Re3As2S3 (P-62m)

Re3As2S3 was modelled from Re3P2S3 (P-62m; itself a randomly generated crystal) by replacing P by As.

We optimised the atoms and lattice with plane-wave PBEsol in VASP, keeping the symmetry. For comparison we relaxed it with the machine-learned potential PET-OMAD-S.

Computing times, on virtual CPUs of a shared server
Method | k-points | One run
PBEsol (VASP) | 6×6×13 | 3 min on 1 CPU
PET-OMAD-S | n/a | under 1 s on 1 CPU
One run is the wall time to compute the 8-atom cell from scratch, at fixed geometry with those k-points, plus any analysis of its bands, orbitals and charges, which differs between methods.

The density of states is a broadened average over interpolated bands, and can be 20% or more from the value at the Fermi level itself. The formation energy's elemental references include the S8 molecule.

The crystal is hexagonal (P-62m). Its primitive cell in extended XYZ format, in Å:
8
Lattice="6.9431 0 0 -3.4715 6.0129 0 0 0 3.026" pbc="T T T"
As 3.472 2.004 0
As 0 4.009 0
S 1.853 0 1.513
S -0.926 1.605 1.513
S 2.545 4.408 1.513
Re 4.202 0 1.513
Re 1.371 2.374 1.513
Re -2.101 3.639 1.513

Property | PBEsol | PET-OMAD-S
Formation energy (eV/atom) | 0.164 | 0.134
Volume per atom (Å³) | 15.79 | 15.75
Bulk modulus (GPa) | n/a | 174
Density of states at E_F (states/eV per atom) | 0.60 | n/a

It has no band gap in PBEsol, and the states at the Fermi level are mainly Re d.

At 0 K, PET-OMAD-S finds it unstable, with imaginary vibration in a supercell of 16 atoms (down to 26i cm⁻¹). In PBEsol it is unstable against its elements.